Relaxed structures from a DFT study of Hf(NEt2)4 adsorbed on Ru(0001), with a full layer of H in fcc hollows

They can include metastable forms and reference structures, such as a clean host or a free molecule. Learned potentials proposed many of the starting structures, and made any amorphous part.

A slab (C16H65HfN4Ru100), relaxed in rev-vdW-DF2 with the first 50 atoms held:
186
Lattice="13.5565 0 0 -6.7782 11.7403 0 0 0 31.1643" pbc="T T F"
Ru 0 1.565 5.027
Ru 2.711 1.565 5.027
Ru 5.423 1.565 5.027
Ru 8.134 1.565 5.027
Ru 10.845 1.565 5.027
Ru -1.356 3.914 5.027
Ru 1.356 3.914 5.027
Ru 4.066 3.914 5.027
Ru 6.778 3.914 5.027
Ru 9.49 3.914 5.027
Ru -2.711 6.262 5.027
Ru 0 6.262 5.027
Ru 2.711 6.262 5.027
Ru 5.423 6.262 5.027
Ru 8.134 6.262 5.027
Ru -4.066 8.609 5.027
Ru -1.356 8.609 5.027
Ru 1.356 8.609 5.027
Ru 4.066 8.609 5.027
Ru 6.778 8.609 5.027
Ru -5.423 10.958 5.027
Ru -2.711 10.958 5.027
Ru 0 10.958 5.027
Ru 2.711 10.958 5.027
Ru 5.423 10.958 5.027
Ru 1.356 0.783 7.164
Ru 4.066 0.783 7.164
Ru 6.778 0.783 7.164
Ru 9.49 0.783 7.164
Ru 12.2 0.783 7.164
Ru 0 3.131 7.164
Ru 2.711 3.131 7.164
Ru 5.423 3.131 7.164
Ru 8.134 3.131 7.164
Ru 10.845 3.131 7.164
Ru -1.356 5.479 7.164
Ru 1.356 5.479 7.164
Ru 4.066 5.479 7.164
Ru 6.778 5.479 7.164
Ru 9.49 5.479 7.164
Ru -2.711 7.827 7.164
Ru 0 7.827 7.164
Ru 2.711 7.827 7.164
Ru 5.423 7.827 7.164
Ru 8.134 7.827 7.164
Ru -4.066 10.175 7.164
Ru -1.356 10.175 7.164
Ru 1.356 10.175 7.164
Ru 4.066 10.175 7.164
Ru 6.778 10.175 7.164
Ru 0.003 1.564 9.283
Ru 2.713 1.564 9.284
Ru 5.426 1.564 9.285
Ru 8.137 1.563 9.282
Ru 10.847 1.563 9.285
Ru -1.352 3.912 9.283
Ru 1.358 3.912 9.284
Ru 4.069 3.912 9.282
Ru 6.78 3.913 9.283
Ru 9.492 3.912 9.285
Ru -2.708 6.259 9.282
Ru 0.003 6.26 9.284
Ru 2.714 6.26 9.284
Ru 5.425 6.259 9.283
Ru 8.136 6.26 9.285
Ru -4.065 8.607 9.284
Ru -1.353 8.607 9.283
Ru 1.358 8.609 9.288
Ru 4.07 8.608 9.286
Ru 6.781 8.608 9.285
Ru -5.421 10.957 9.282
Ru -2.709 10.956 9.282
Ru 0.003 10.957 9.28
Ru 2.713 10.956 9.284
Ru 5.425 10.956 9.284
Ru 1.357 0.782 11.407
Ru 4.067 0.783 11.401
Ru 6.779 0.777 11.408
Ru 9.487 0.782 11.408
Ru 12.203 0.782 11.405
Ru 0.001 3.13 11.406
Ru 2.711 3.131 11.405
Ru 5.42 3.132 11.403
Ru 8.136 3.132 11.406
Ru 10.847 3.132 11.402
Ru -1.355 5.478 11.406
Ru 1.356 5.478 11.407
Ru 4.068 5.479 11.407
Ru 6.779 5.478 11.407
Ru 9.491 5.478 11.407
Ru -2.711 7.825 11.405
Ru -0.001 7.825 11.406
Ru 2.711 7.824 11.408
Ru 5.423 7.826 11.406
Ru 8.134 7.826 11.407
Ru -4.069 10.175 11.403
Ru -1.353 10.175 11.395
Ru 1.356 10.178 11.411
Ru 4.068 10.175 11.405
Ru 6.779 10.175 11.407
H 2.709 0.002 12.447
H 5.431 0.015 12.439
H 10.845 0.018 12.44
H -1.351 2.346 12.445
H 4.068 2.349 12.445
H 6.758 2.337 12.425
H 9.496 2.337 12.438
H 8.133 4.711 12.449
H -2.724 9.38 12.43
H 0.006 9.39 12.441
H 2.687 9.388 12.433
H 5.437 9.384 12.446
H 8.135 0.009 12.468
H 13.552 -0.001 12.453
H 1.356 2.348 12.451
H -0.002 4.696 12.451
H 2.71 4.697 12.451
H 5.426 4.691 12.454
H 10.842 4.697 12.451
H -4.064 7.044 12.452
H -1.359 7.047 12.453
H 1.352 7.043 12.45
H 4.07 7.045 12.452
H 6.776 7.043 12.451
H -5.422 9.395 12.451
H 8.195 3.007 14.237
H 3.846 9.998 14.184
H -1.348 9.898 14.412
H -2.633 11.088 14.354
H 10.864 1.901 14.612
H 2.508 8.139 14.559
H 0.042 8.367 14.651
H 6.704 2.247 14.765
H 4.519 2.071 14.904
H 10.298 3.546 14.965
H 3.526 11.532 14.985
C 7.639 2.687 15.148
C -1.985 10.527 15.055
C 3.531 10.442 15.155
H 3.14 1.042 15.344
H -3.438 8.933 15.276
C 10.66 2.614 15.425
H 6.709 4.628 15.37
C 2.042 8.557 15.478
N 2.169 10.008 15.466
H 0.554 6.989 15.649
C 0.598 8.085 15.558
C 3.992 1.606 15.752
N 8.371 1.637 15.842
N -1.125 11.442 15.785
H 11.612 2.841 15.931
C -2.873 9.626 15.919
H 5.56 10.522 15.918
C 7.311 3.932 15.975
C 4.587 10.098 16.212
Hf 0.895 11.477 16.177
H 8.216 4.469 16.293
H 2.612 8.121 16.325
H 4.719 9.012 16.321
C 9.652 2.042 16.424
H 3.586 2.408 16.387
H 0.074 8.508 16.433
H -3.603 10.209 16.501
C 4.931 0.714 16.568
H -2.271 9.032 16.624
H 10.095 1.16 16.921
H 6.733 3.671 16.876
H 5.679 1.361 17.067
H 9.489 2.782 17.235
H 4.308 10.512 17.194
H 4.36 0.241 17.394
H 1.54 9.302 18.121
N 1.069 11.331 18.227
H 7.464 1.617 18.512
C 1.255 10.041 18.887
H -0.848 9.483 18.955
C 7.622 0.717 19.13
H 9.722 1.12 19.547
C 0.017 9.533 19.634
H 2.113 10.079 19.589
H 6.69 0.581 19.715
H 0.2 8.527 20.041
C 8.778 0.994 20.097
H -0.252 10.188 20.475
H 8.581 1.916 20.664
H 8.912 0.181 20.825

A slab (C16H65HfN4Ru100), relaxed in vdW-DF2 with the first 50 atoms held:
186
Lattice="13.9732 0 0 -6.9866 12.1011 0 0 0 32.1222" pbc="T T F"
Ru 0 1.613 5.181
Ru 2.795 1.613 5.181
Ru 5.589 1.613 5.181
Ru 8.384 1.613 5.181
Ru 11.178 1.613 5.181
Ru -1.398 4.034 5.181
Ru 1.398 4.034 5.181
Ru 4.191 4.034 5.181
Ru 6.986 4.034 5.181
Ru 9.782 4.034 5.181
Ru -2.795 6.455 5.181
Ru 0 6.455 5.181
Ru 2.795 6.455 5.181
Ru 5.589 6.455 5.181
Ru 8.384 6.455 5.181
Ru -4.191 8.874 5.181
Ru -1.398 8.874 5.181
Ru 1.398 8.874 5.181
Ru 4.191 8.874 5.181
Ru 6.986 8.874 5.181
Ru -5.589 11.295 5.181
Ru -2.795 11.295 5.181
Ru 0 11.295 5.181
Ru 2.795 11.295 5.181
Ru 5.589 11.295 5.181
Ru 1.398 0.807 7.384
Ru 4.191 0.807 7.384
Ru 6.986 0.807 7.384
Ru 9.782 0.807 7.384
Ru 12.575 0.807 7.384
Ru 0 3.227 7.384
Ru 2.795 3.227 7.384
Ru 5.589 3.227 7.384
Ru 8.384 3.227 7.384
Ru 11.178 3.227 7.384
Ru -1.398 5.647 7.384
Ru 1.398 5.647 7.384
Ru 4.191 5.647 7.384
Ru 6.986 5.647 7.384
Ru 9.782 5.647 7.384
Ru -2.795 8.068 7.384
Ru 0 8.068 7.384
Ru 2.795 8.068 7.384
Ru 5.589 8.068 7.384
Ru 8.384 8.068 7.384
Ru -4.191 10.487 7.384
Ru -1.398 10.487 7.384
Ru 1.398 10.487 7.384
Ru 4.191 10.487 7.384
Ru 6.986 10.487 7.384
Ru 0.003 1.612 9.569
Ru 2.796 1.613 9.569
Ru 5.593 1.613 9.57
Ru 8.387 1.612 9.566
Ru 11.181 1.611 9.57
Ru -1.394 4.033 9.569
Ru 1.4 4.033 9.57
Ru 4.194 4.033 9.569
Ru 6.988 4.033 9.568
Ru 9.784 4.033 9.569
Ru -2.792 6.452 9.568
Ru 0.003 6.452 9.569
Ru 2.797 6.452 9.57
Ru 5.592 6.452 9.569
Ru 8.386 6.453 9.571
Ru -4.19 8.872 9.57
Ru -1.394 8.871 9.569
Ru 1.4 8.873 9.572
Ru 4.195 8.872 9.57
Ru 6.99 8.873 9.571
Ru -5.587 11.294 9.568
Ru -2.793 11.293 9.567
Ru 0.004 11.294 9.565
Ru 2.796 11.293 9.567
Ru 5.592 11.293 9.569
Ru -1.395 10.486 11.742
Ru 1.398 0.806 11.758
Ru 4.19 0.809 11.751
Ru 6.99 0.804 11.756
Ru 9.777 0.807 11.756
Ru 12.578 0.807 11.755
Ru 0 3.227 11.758
Ru 2.795 3.227 11.758
Ru 5.587 3.229 11.756
Ru 8.385 3.229 11.751
Ru 11.18 3.229 11.752
Ru -1.398 5.647 11.758
Ru 1.397 5.647 11.758
Ru 4.193 5.648 11.758
Ru 6.987 5.647 11.759
Ru 9.782 5.647 11.758
Ru -2.794 8.067 11.758
Ru -0.001 8.067 11.759
Ru 2.794 8.065 11.758
Ru 5.589 8.067 11.757
Ru 8.384 8.067 11.758
Ru -4.193 10.488 11.755
Ru 1.397 10.492 11.76
Ru 4.193 10.488 11.75
Ru 6.987 10.488 11.758
H 2.795 0 12.781
H 5.595 0.018 12.758
H 8.382 0.005 12.795
H 11.176 0.018 12.766
H 13.968 0 12.783
H -1.396 2.419 12.777
H 1.396 2.421 12.781
H 4.193 2.421 12.78
H 6.972 2.413 12.761
H 9.784 2.414 12.766
H -0.002 4.841 12.781
H 2.793 4.841 12.78
H 5.591 4.838 12.785
H 8.382 4.849 12.778
H 11.175 4.841 12.782
H -4.191 7.262 12.781
H -1.399 7.265 12.784
H 1.394 7.264 12.784
H 4.192 7.264 12.783
H 6.984 7.26 12.781
H -5.59 9.685 12.781
H -2.805 9.674 12.767
H 0.005 9.677 12.772
H 2.777 9.677 12.763
H 5.598 9.677 12.775
H 3.975 10.35 14.71
H 8.542 3.124 14.828
H -2.366 11.4 14.821
H -1.031 10.285 14.958
H 11.217 1.985 15.131
H 2.706 8.529 15.204
H 7.078 2.277 15.259
H 4.839 2.09 15.441
H 10.675 3.636 15.449
H 0.238 8.655 15.377
H 3.672 11.928 15.402
C -1.745 10.863 15.548
H -3.118 9.181 15.649
C 3.71 10.863 15.645
H 3.477 0.999 15.714
C 7.961 2.757 15.686
C 11.032 2.717 15.92
H 6.914 4.644 15.919
C 2.265 8.947 16.122
N 2.356 10.424 16.072
C 4.255 1.581 16.212
C 0.831 8.419 16.262
C -2.652 9.892 16.338
H 5.782 11.003 16.287
N 8.728 1.719 16.41
H 11.985 2.944 16.408
H 0.842 7.332 16.376
N -0.982 11.822 16.368
C 7.517 3.969 16.534
C 4.835 10.619 16.677
H 3.76 2.339 16.825
Hf 1.06 11.893 16.822
H 8.369 4.538 16.912
H 4.968 9.556 16.886
H -3.454 10.42 16.86
C 10.028 2.176 16.962
H 2.869 8.556 16.955
C 5.157 0.697 17.104
H 0.326 8.833 17.142
H -2.076 9.329 17.078
H 6.913 3.65 17.389
H 10.487 1.328 17.485
H 4.617 11.129 17.62
H 5.819 1.355 17.679
H 9.866 2.946 17.731
H 4.531 0.182 17.847
H 1.995 9.802 18.885
N 1.232 11.753 18.912
H 7.528 1.61 19.194
H -0.445 9.597 19.508
C 1.548 10.488 19.61
C 7.885 0.78 19.811
H 9.907 1.583 20.019
C 0.324 9.799 20.258
H 2.315 10.652 20.379
H 7.055 0.514 20.481
C 9.072 1.291 20.661
H 0.622 8.85 20.713
H -0.121 10.417 21.04
H 8.763 2.163 21.245
H 9.428 0.533 21.361

A slab (C16H65HfN4Ru100), relaxed in rev-vdW-DF2 with the first 50 atoms held:
186
Lattice="13.5565 0 0 -6.7782 11.7403 0 0 0 31.1643" pbc="T T F"
Ru 0 1.565 5.027
Ru 2.711 1.565 5.027
Ru 5.423 1.565 5.027
Ru 8.134 1.565 5.027
Ru 10.845 1.565 5.027
Ru -1.356 3.914 5.027
Ru 1.356 3.914 5.027
Ru 4.066 3.914 5.027
Ru 6.778 3.914 5.027
Ru 9.49 3.914 5.027
Ru -2.711 6.262 5.027
Ru 0 6.262 5.027
Ru 2.711 6.262 5.027
Ru 5.423 6.262 5.027
Ru 8.134 6.262 5.027
Ru -4.066 8.609 5.027
Ru -1.356 8.609 5.027
Ru 1.356 8.609 5.027
Ru 4.066 8.609 5.027
Ru 6.778 8.609 5.027
Ru -5.423 10.958 5.027
Ru -2.711 10.958 5.027
Ru 0 10.958 5.027
Ru 2.711 10.958 5.027
Ru 5.423 10.958 5.027
Ru 1.356 0.783 7.164
Ru 4.066 0.783 7.164
Ru 6.778 0.783 7.164
Ru 9.49 0.783 7.164
Ru 12.2 0.783 7.164
Ru 0 3.131 7.164
Ru 2.711 3.131 7.164
Ru 5.423 3.131 7.164
Ru 8.134 3.131 7.164
Ru 10.845 3.131 7.164
Ru -1.356 5.479 7.164
Ru 1.356 5.479 7.164
Ru 4.066 5.479 7.164
Ru 6.778 5.479 7.164
Ru 9.49 5.479 7.164
Ru -2.711 7.827 7.164
Ru 0 7.827 7.164
Ru 2.711 7.827 7.164
Ru 5.423 7.827 7.164
Ru 8.134 7.827 7.164
Ru -4.066 10.175 7.164
Ru -1.356 10.175 7.164
Ru 1.356 10.175 7.164
Ru 4.066 10.175 7.164
Ru 6.778 10.175 7.164
Ru 0.002 1.566 9.278
Ru 2.712 1.563 9.286
Ru 5.425 1.562 9.285
Ru 8.138 1.563 9.289
Ru 10.849 1.563 9.287
Ru -1.353 3.91 9.28
Ru 1.358 3.913 9.282
Ru 4.069 3.912 9.286
Ru 6.782 3.912 9.286
Ru 9.493 3.91 9.287
Ru -2.708 6.26 9.284
Ru 0.004 6.259 9.281
Ru 2.713 6.26 9.284
Ru 5.426 6.261 9.287
Ru 8.136 6.262 9.285
Ru -4.065 8.607 9.282
Ru -1.354 8.61 9.285
Ru 1.359 8.609 9.283
Ru 4.07 8.608 9.285
Ru 6.78 8.61 9.287
Ru -5.418 10.955 9.28
Ru -2.707 10.956 9.284
Ru 0.003 10.956 9.286
Ru 2.714 10.957 9.287
Ru 5.423 10.955 9.28
Ru 1.335 0.764 11.375
Ru 4.069 0.783 11.407
Ru 6.779 0.781 11.41
Ru 9.491 0.785 11.412
Ru 12.224 0.764 11.381
Ru 0.002 3.109 11.419
Ru 2.719 3.131 11.406
Ru 5.426 3.129 11.401
Ru 8.136 3.13 11.409
Ru 10.839 3.13 11.405
Ru -1.357 5.477 11.396
Ru 1.359 5.479 11.407
Ru 4.069 5.478 11.402
Ru 6.78 5.48 11.409
Ru 9.489 5.48 11.406
Ru -2.714 7.829 11.401
Ru 0.005 7.83 11.404
Ru 2.711 7.829 11.405
Ru 5.428 7.825 11.41
Ru 8.132 7.826 11.407
Ru -4.082 10.182 11.407
Ru -1.355 10.174 11.41
Ru 1.357 10.174 11.409
Ru 4.087 10.185 11.411
Ru 6.778 10.2 11.38
H -1.329 2.333 12.446
H 1.34 2.343 12.445
H 4.056 2.341 12.44
H -2.71 4.707 12.444
H 0.003 4.678 12.445
H 5.427 4.698 12.443
H -1.356 7.044 12.416
H 9.486 7.047 12.448
H 4.069 7.064 12.439
H -5.426 9.416 12.448
H -2.717 9.393 12.446
H 2.717 9.393 12.446
H -4.08 11.731 12.444
H 5.417 -0.001 12.457
H 6.778 2.348 12.454
H 9.495 2.348 12.461
H 2.701 4.688 12.451
H 8.136 4.699 12.456
H 1.358 7.038 12.453
H 6.775 7.048 12.46
H -0.002 9.387 12.456
H 5.43 9.411 12.451
H 1.359 11.738 12.455
H 4.093 11.735 12.454
H 0.442 0.171 14.044
H 0.149 2.897 14.222
H 3.975 5.578 14.307
H 11.288 3.759 14.44
H -0.682 5.7 14.506
H -2.674 7.107 14.467
H -0.165 7.37 14.484
H 4.19 2.751 14.577
H 2.615 6.555 14.829
H 12.048 1.412 14.925
H 2.082 1.954 14.892
H 5.428 3.969 14.915
C 0.806 0.219 15.083
C -0.665 6.622 15.129
H -5.082 11.315 15.14
N 0.154 2.7 15.247
C 3.449 5.944 15.209
C 4.772 3.221 15.383
C -2.102 7.063 15.405
H 4.714 7.679 15.42
C 1.201 1.637 15.472
C 11.316 3.364 15.467
C -1.227 2.241 15.594
H 10.309 2.989 15.699
H 6.815 11.538 15.746
H 5.415 2.452 15.838
H 0.237 9.147 15.844
N 2.877 4.805 15.935
H -2.129 8.068 15.854
C 4.397 6.817 16.027
H -2.612 6.368 16.091
H -2.03 4.203 16.153
H 1.855 8.495 16.182
H 5.307 6.275 16.325
N 0.124 6.354 16.334
C 3.864 3.838 16.443
Hf 0.953 4.527 16.438
H 1.469 1.668 16.545
H 12.364 1.843 16.622
C 0.877 8.723 16.631
H 3.903 7.193 16.939
H 3.317 3.029 16.964
H 4.488 4.316 17.224
C 0.258 7.474 17.264
H 1.021 9.5 17.397
H -0.727 7.737 17.7
H -1.039 3.785 18.037
H 0.889 7.138 18.104
N 1.004 4.072 18.409
C -0.344 3.773 18.903
H 2.973 4.47 18.939
H 2.629 1.982 19.229
H -0.404 2.739 19.298
C 2.061 4.077 19.414
H -0.851 5.785 19.56
C -0.887 4.755 19.944
C 2.353 2.701 20.015
H -1.932 4.51 20.185
H 1.815 4.786 20.228
H 1.484 2.296 20.555
H 3.186 2.765 20.73
H -0.313 4.714 20.88

A slab (C16H65HfN4Ru100), relaxed in vdW-DF2 with the first 50 atoms held:
186
Lattice="13.9732 0 0 -6.9866 12.1011 0 0 0 32.1222" pbc="T T F"
Ru 0 1.613 5.181
Ru 2.795 1.613 5.181
Ru 5.589 1.613 5.181
Ru 8.384 1.613 5.181
Ru 11.178 1.613 5.181
Ru -1.398 4.034 5.181
Ru 1.398 4.034 5.181
Ru 4.191 4.034 5.181
Ru 6.986 4.034 5.181
Ru 9.782 4.034 5.181
Ru -2.795 6.455 5.181
Ru 0 6.455 5.181
Ru 2.795 6.455 5.181
Ru 5.589 6.455 5.181
Ru 8.384 6.455 5.181
Ru -4.191 8.874 5.181
Ru -1.398 8.874 5.181
Ru 1.398 8.874 5.181
Ru 4.191 8.874 5.181
Ru 6.986 8.874 5.181
Ru -5.589 11.295 5.181
Ru -2.795 11.295 5.181
Ru 0 11.295 5.181
Ru 2.795 11.295 5.181
Ru 5.589 11.295 5.181
Ru 1.398 0.807 7.384
Ru 4.191 0.807 7.384
Ru 6.986 0.807 7.384
Ru 9.782 0.807 7.384
Ru 12.575 0.807 7.384
Ru 0 3.227 7.384
Ru 2.795 3.227 7.384
Ru 5.589 3.227 7.384
Ru 8.384 3.227 7.384
Ru 11.178 3.227 7.384
Ru -1.398 5.647 7.384
Ru 1.398 5.647 7.384
Ru 4.191 5.647 7.384
Ru 6.986 5.647 7.384
Ru 9.782 5.647 7.384
Ru -2.795 8.068 7.384
Ru 0 8.068 7.384
Ru 2.795 8.068 7.384
Ru 5.589 8.068 7.384
Ru 8.384 8.068 7.384
Ru -4.191 10.487 7.384
Ru -1.398 10.487 7.384
Ru 1.398 10.487 7.384
Ru 4.191 10.487 7.384
Ru 6.986 10.487 7.384
Ru 0.003 1.616 9.56
Ru 2.795 1.612 9.571
Ru 5.591 1.611 9.572
Ru 8.388 1.612 9.575
Ru 11.181 1.611 9.572
Ru -1.395 4.031 9.567
Ru 1.399 4.032 9.565
Ru 4.194 4.03 9.572
Ru 6.991 4.032 9.573
Ru 9.783 4.03 9.574
Ru -2.792 6.453 9.571
Ru 0.003 6.451 9.566
Ru 2.796 6.453 9.569
Ru 5.593 6.454 9.572
Ru 8.386 6.455 9.571
Ru -4.191 8.872 9.57
Ru -1.397 8.875 9.57
Ru 1.401 8.875 9.57
Ru 4.196 8.873 9.569
Ru 6.988 8.874 9.575
Ru -5.583 11.291 9.565
Ru -2.791 11.293 9.571
Ru 0.003 11.293 9.572
Ru 2.796 11.294 9.572
Ru 5.588 11.291 9.562
Ru 1.367 0.783 11.722
Ru 12.606 0.783 11.721
Ru -1.4 5.647 11.749
Ru 4.192 5.652 11.749
Ru 0.001 8.073 11.748
Ru 6.987 10.524 11.725
Ru 4.194 0.809 11.757
Ru 6.986 0.805 11.761
Ru 9.778 0.81 11.764
Ru 0.001 3.204 11.77
Ru 2.802 3.229 11.756
Ru 5.59 3.224 11.754
Ru 8.386 3.225 11.762
Ru 11.168 3.228 11.757
Ru 1.4 5.645 11.755
Ru 6.988 5.652 11.759
Ru 9.78 5.65 11.76
Ru -2.797 8.069 11.759
Ru 2.797 8.068 11.753
Ru 5.591 8.063 11.764
Ru 8.382 8.063 11.761
Ru -4.212 10.499 11.762
Ru -1.398 10.488 11.762
Ru 1.398 10.488 11.76
Ru 4.213 10.499 11.76
H -1.375 2.409 12.775
H 1.373 2.406 12.781
H 4.183 2.424 12.781
H 6.981 2.422 12.787
H 9.788 2.421 12.797
H -2.792 4.843 12.78
H 0.002 4.824 12.781
H 2.781 4.84 12.779
H 5.595 4.842 12.769
H 8.382 4.843 12.786
H -4.19 7.267 12.789
H -1.407 7.263 12.763
H 1.402 7.255 12.764
H 4.19 7.266 12.787
H 6.982 7.267 12.794
H -5.599 9.705 12.776
H -2.803 9.683 12.778
H 0 9.677 12.787
H 2.8 9.685 12.772
H 5.596 9.7 12.777
H -4.222 12.098 12.782
H -1.405 12.1 12.789
H 1.4 12.098 12.788
H 4.216 12.098 12.78
H 13.559 0.055 14.508
H -0.015 2.801 14.631
H 4.572 4.202 14.836
H 0.265 7.565 14.758
H -2.146 4.346 15.03
H -0.682 6.131 14.99
H 1.643 1.396 15.247
H 4.003 1.439 15.215
H 3.498 5.518 15.201
H 3.096 7.712 15.234
H 11.992 1.85 15.406
C -0.021 0.035 15.526
H 5.513 2.288 15.536
C -0.167 6.927 15.534
H 1.875 8.942 15.559
H -6.311 11.296 15.587
N -0.012 2.639 15.651
C 4.123 4.752 15.666
H -1.961 8.128 15.663
H 5.776 6.134 15.848
C 0.746 1.322 15.862
C 4.675 1.773 16.009
C -2.177 3.908 16.029
C 2.571 8.245 16.03
C -1.473 2.55 16.071
H 6.144 11.946 16.219
H 10.745 3.775 16.294
N 0.92 6.309 16.334
C -1.198 7.74 16.343
N 3.227 3.834 16.437
H 5.072 0.891 16.518
C 5.236 5.431 16.488
H 3.304 8.834 16.589
Hf 1.249 4.328 16.7
H -1.746 4.613 16.747
H -0.736 8.593 16.846
H 1.052 1.294 16.913
H 5.961 4.707 16.868
C 3.939 2.669 17.029
C 1.851 7.272 16.987
H 12.485 2.141 17.082
H -1.692 7.122 17.099
H 4.825 5.983 17.338
H 2.606 6.69 17.534
H 3.204 2.055 17.557
H 4.65 3.011 17.793
H 1.311 7.849 17.751
N 0.66 4.053 18.668
H -0.437 5.84 18.742
H 1.702 2.238 18.879
H -0.738 1.672 19.185
C -0.051 5.105 19.449
C 1.06 2.88 19.488
C -0.118 2.028 20.011
H -0.923 4.671 19.953
H 1.708 6.271 20.008
H 1.68 3.196 20.337
C 0.831 5.832 20.489
H 0.266 1.16 20.552
H -0.756 2.59 20.694
H 0.259 6.635 20.962
H 1.175 5.162 21.279
